Relaxed structures: R-3m CaCN2(11-20) on F-43m GaAs(110)

3 cells of CaCN2(11-20) on 4 of GaAs(110), with [1-102] along [1-1-1]; the film is strained by −0.1% and −4.1% in the plane and +1.9% along its normal. The learned potential PET-MAD placed the film on the substrate, for up to three pairs of terminations. DFT then relaxed up to 6 Å on each side of the interface, with the rest of the substrate held and the rest of the film rigid, and the same atoms of each slab alone.

The interface (48 As, 30 C, 30 Ca, 48 Ga and 60 N atoms), relaxed in r2SCAN+rVV10:
216
Lattice="7.9899 5.6497 0 -7.9899 5.6497 0 0 0 56" pbc="T T F"
As -0.008 1.229 7.271
As -4.003 6.878 7.271
As -0.008 6.878 7.271
As 3.987 6.878 7.271
Ga -2.005 2.421 7.94
Ga 1.99 2.421 7.94
Ga -2.005 8.071 7.94
Ga 1.99 8.071 7.94
Ga -0.001 0.015 9.425
Ga -3.996 5.665 9.425
Ga -0.001 5.665 9.425
Ga 3.994 5.665 9.425
As -5.995 4.246 9.525
As -2 4.246 9.525
As 1.995 4.246 9.525
As 5.99 4.246 9.525
As -0.001 1.387 11.49
Ga -1.998 2.811 11.522
Ga 1.997 2.811 11.522
As -3.996 7.037 11.49
As -0.001 7.037 11.49
As 3.994 7.037 11.49
Ga -1.998 8.46 11.522
Ga 1.997 8.46 11.522
Ga 0 0 13.504
As -5.992 4.237 13.504
As -1.998 4.237 13.504
As 1.998 4.237 13.504
As 5.992 4.237 13.504
Ga -3.995 5.65 13.504
Ga 0 5.65 13.504
Ga 3.995 5.65 13.504
As 0 1.412 15.501
Ga -1.998 2.825 15.501
Ga 1.998 2.825 15.501
As -3.995 7.062 15.501
As 0 7.062 15.501
As 3.995 7.062 15.501
Ga -1.998 8.475 15.501
Ga 1.997 8.475 15.501
Ga 0 0 17.499
As -5.992 4.237 17.499
As -1.998 4.237 17.499
As 1.998 4.237 17.499
As 5.992 4.237 17.499
Ga -3.995 5.65 17.499
Ga 0 5.65 17.499
Ga 3.995 5.65 17.499
As 0 1.412 19.496
Ga -1.998 2.825 19.496
Ga 1.998 2.825 19.496
As -3.995 7.062 19.496
As 0 7.062 19.496
As 3.995 7.062 19.496
Ga -1.998 8.475 19.496
Ga 1.997 8.475 19.496
Ga 0 0 21.494
As -5.992 4.237 21.494
As -1.998 4.237 21.494
As 1.998 4.237 21.494
As 5.992 4.237 21.494
Ga -3.995 5.65 21.494
Ga 0 5.65 21.494
Ga 3.995 5.65 21.494
As 0 1.412 23.491
Ga -1.998 2.825 23.491
Ga 1.998 2.825 23.491
As -3.995 7.062 23.491
As 0 7.062 23.491
As 3.995 7.062 23.491
Ga -1.998 8.475 23.491
Ga 1.997 8.475 23.491
As 6.018 4.263 25.448
Ga 0.023 0.026 25.511
As -1.988 4.242 25.482
As 1.997 4.223 25.501
Ga -3.997 5.632 25.474
Ga 3.983 5.636 25.466
Ga 0.018 5.662 25.523
As 1.989 9.876 25.491
As -3.958 7.102 27.417
As 3.962 7.116 27.439
Ga -1.946 8.46 27.39
As 0.007 1.446 27.525
Ga -1.991 2.839 27.48
Ga 2.016 2.838 27.529
As 0.029 7.035 27.588
Ga 1.966 8.556 27.557
Ga 4.008 5.307 29.006
Ga -3.87 5.662 29.347
As -1.922 9.78 29.397
As -5.945 4.318 29.53
Ga -0.077 5.399 29.463
Ga -0.005 11.272 29.487
As -2.093 4.016 29.567
As 2.046 4.058 29.662
N -3.62 6.732 31.063
N -0.323 0.796 31.358
N -0.163 5.767 31.534
Ca -0.211 3.21 31.722
C 6.568 6.058 31.838
Ca -3.135 8.963 31.818
C -4.313 6.116 31.895
C 0.959 6.183 31.899
Ca 2.497 8.859 32.123
N 2.055 6.562 32.223
N 5.536 5.668 32.319
N -4.945 5.478 32.703
N -1.783 3.554 33.51
Ca -1.803 5.955 33.506
N -1.573 8.333 33.572
C -0.432 8.783 33.619
N 1.129 2.758 33.661
C -2.91 3.122 33.733
C 2.282 3.169 33.687
N 3.435 3.579 33.711
Ca -7.038 5.994 33.686
N 0.705 9.242 33.679
Ca 3.691 5.979 33.82
N 3.956 8.347 33.954
N -0.281 5.609 35.414
N -0.575 0.768 35.505
Ca -0.4 3.18 35.532
C 0.884 5.989 35.501
N -3.238 6.33 35.476
N -5.566 5.579 35.641
C -4.404 5.954 35.562
C 6.283 5.956 35.592
N 2.045 6.37 35.594
Ca -3.052 8.746 35.555
Ca 2.238 8.804 35.599
N 5.154 5.494 35.68
N 1.088 2.731 37.411
C -3.089 3.135 37.414
C 2.238 3.135 37.414
N -1.939 3.539 37.414
N 3.388 3.539 37.414
Ca -7.084 5.96 37.413
Ca -1.757 5.96 37.413
Ca 3.569 5.96 37.413
N -1.576 8.38 37.411
N 3.751 8.38 37.411
C -0.426 8.785 37.414
N 0.725 9.189 37.414
N -0.607 0.714 39.283
Ca -0.425 3.135 39.281
N -5.571 5.556 39.28
N -0.244 5.556 39.28
N 5.083 5.556 39.28
C -4.421 5.96 39.282
C 0.906 5.96 39.282
C 6.233 5.96 39.282
N -3.27 6.364 39.283
N 2.056 6.364 39.283
Ca -3.089 8.785 39.281
Ca 2.238 8.785 39.281
N 1.088 2.731 41.148
Ca -7.084 5.96 41.15
Ca -1.757 5.96 41.15
Ca 3.569 5.96 41.15
N -1.576 8.38 41.148
N 3.751 8.38 41.148
C -3.089 3.135 41.151
C 2.238 3.135 41.151
N -1.939 3.539 41.151
N 3.388 3.539 41.151
C -0.426 8.785 41.151
N 0.725 9.189 41.151
N -0.607 0.714 43.019
Ca -0.425 3.135 43.018
N -5.571 5.556 43.016
N -0.244 5.556 43.016
N 5.083 5.556 43.016
C -4.421 5.96 43.019
C 0.906 5.96 43.019
C 6.233 5.96 43.019
N -3.27 6.364 43.019
N 2.056 6.364 43.019
Ca -3.089 8.785 43.018
Ca 2.238 8.785 43.018
N 1.08 2.739 44.912
C -3.088 3.137 44.919
C 2.238 3.137 44.919
N -1.93 3.534 44.921
N 3.397 3.534 44.921
Ca -7.078 5.961 44.858
Ca -1.751 5.961 44.858
Ca 3.575 5.961 44.858
N -1.584 8.389 44.912
N 3.743 8.389 44.912
C -0.425 8.787 44.919
N 0.734 9.184 44.921
N -0.598 0.725 46.735
N -5.557 5.547 46.72
N -0.23 5.547 46.72
N 5.096 5.547 46.72
C -4.409 5.96 46.72
C 0.918 5.96 46.72
C 6.245 5.96 46.72
N -3.261 6.375 46.735
N 2.065 6.375 46.735
Ca -0.418 3.137 46.856
Ca -3.082 8.786 46.856
Ca 2.245 8.786 46.856
Ca -7.061 5.967 48.467
Ca -1.734 5.967 48.467
Ca 3.593 5.967 48.467
N 1.155 2.589 48.624
C -3.079 3.146 48.646
C 2.247 3.146 48.646
N -1.985 3.698 48.639
N 3.342 3.698 48.639
N -1.508 8.239 48.624
N 3.818 8.239 48.624
C -0.416 8.795 48.646
N 0.678 9.348 48.639

The strained slab of R-3m CaCN2(11-20) alone (30 C, 30 Ca and 60 N atoms), relaxed in r2SCAN+rVV10:
120
Lattice="7.9899 5.6497 0 -7.9899 5.6497 0 0 0 30.24" pbc="T T F"
N -0.596 0.897 6.745
N -3.259 6.548 6.743
N 2.066 6.548 6.744
N -5.442 5.43 6.781
N -0.116 5.428 6.78
N 5.209 5.43 6.78
C -4.351 5.99 6.759
C 0.975 5.989 6.759
C 6.301 5.989 6.76
Ca -0.366 3.163 6.875
Ca -3.028 8.814 6.875
Ca 2.298 8.814 6.875
Ca -7.033 5.982 8.511
Ca -1.706 5.982 8.51
Ca 3.619 5.982 8.51
N 1.131 2.749 8.627
C -3.042 3.157 8.617
C 2.284 3.157 8.616
N -1.889 3.564 8.602
N 3.437 3.564 8.602
N -1.532 8.399 8.626
N 3.794 8.399 8.627
C -0.379 8.807 8.617
N 0.774 9.213 8.603
N -0.56 0.726 10.439
C -4.383 5.974 10.446
C 0.944 5.974 10.446
C 6.27 5.974 10.446
N -3.223 6.376 10.438
N 2.103 6.376 10.439
Ca -0.392 3.15 10.486
N -5.542 5.573 10.455
N -0.216 5.573 10.454
N 5.111 5.573 10.454
Ca -3.055 8.8 10.485
Ca 2.272 8.8 10.486
N 1.119 2.744 12.321
C -3.058 3.149 12.324
C 2.269 3.148 12.324
N -1.907 3.552 12.324
N 3.419 3.552 12.324
Ca -7.052 5.973 12.323
Ca -1.726 5.973 12.323
Ca 3.601 5.973 12.323
N -1.544 8.394 12.321
N 3.782 8.394 12.321
C -0.394 8.798 12.324
N 0.756 9.202 12.324
N -0.576 0.727 14.193
Ca -0.394 3.148 14.191
N -5.539 5.569 14.19
N -0.213 5.569 14.19
N 5.114 5.569 14.19
C -4.389 5.973 14.192
C 0.937 5.973 14.192
C 6.264 5.973 14.192
N -3.239 6.377 14.193
N 2.088 6.377 14.193
Ca -3.057 8.798 14.191
Ca 2.269 8.798 14.191
N 1.119 2.744 16.058
C -3.058 3.149 16.061
C 2.269 3.148 16.061
N -1.907 3.552 16.061
N 3.419 3.552 16.061
Ca -7.052 5.973 16.06
Ca -1.726 5.973 16.06
Ca 3.601 5.973 16.06
N -1.544 8.394 16.058
N 3.782 8.394 16.058
C -0.394 8.798 16.061
N 0.756 9.202 16.061
N -0.576 0.727 17.929
Ca -0.394 3.148 17.928
N -5.539 5.569 17.926
N -0.213 5.569 17.926
N 5.114 5.569 17.926
C -4.389 5.973 17.929
C 0.937 5.973 17.929
C 6.264 5.973 17.929
N -3.239 6.377 17.929
N 2.088 6.377 17.929
Ca -3.057 8.798 17.928
Ca 2.269 8.798 17.928
N 1.111 2.752 19.822
C -3.057 3.15 19.829
C 2.269 3.15 19.829
N -1.898 3.547 19.831
N 3.428 3.547 19.831
Ca -7.046 5.974 19.767
Ca -1.72 5.974 19.767
Ca 3.607 5.974 19.767
N -1.552 8.402 19.822
N 3.774 8.402 19.822
C -0.394 8.8 19.829
N 0.765 9.197 19.831
N -0.567 0.739 21.645
N -5.525 5.56 21.63
N -0.199 5.56 21.63
N 5.128 5.56 21.63
C -4.377 5.973 21.63
C 0.949 5.973 21.63
C 6.276 5.973 21.63
N -3.23 6.388 21.645
N 2.097 6.388 21.645
Ca -0.387 3.15 21.766
Ca -3.05 8.799 21.766
Ca 2.276 8.799 21.766
Ca -7.029 5.98 23.377
Ca -1.702 5.98 23.377
Ca 3.624 5.98 23.377
N 1.187 2.602 23.534
N -1.954 3.711 23.549
N 3.373 3.711 23.549
N -1.477 8.252 23.534
N 3.85 8.252 23.534
N 0.71 9.361 23.549
C -3.048 3.159 23.555
C 2.278 3.159 23.555
C -0.385 8.808 23.555
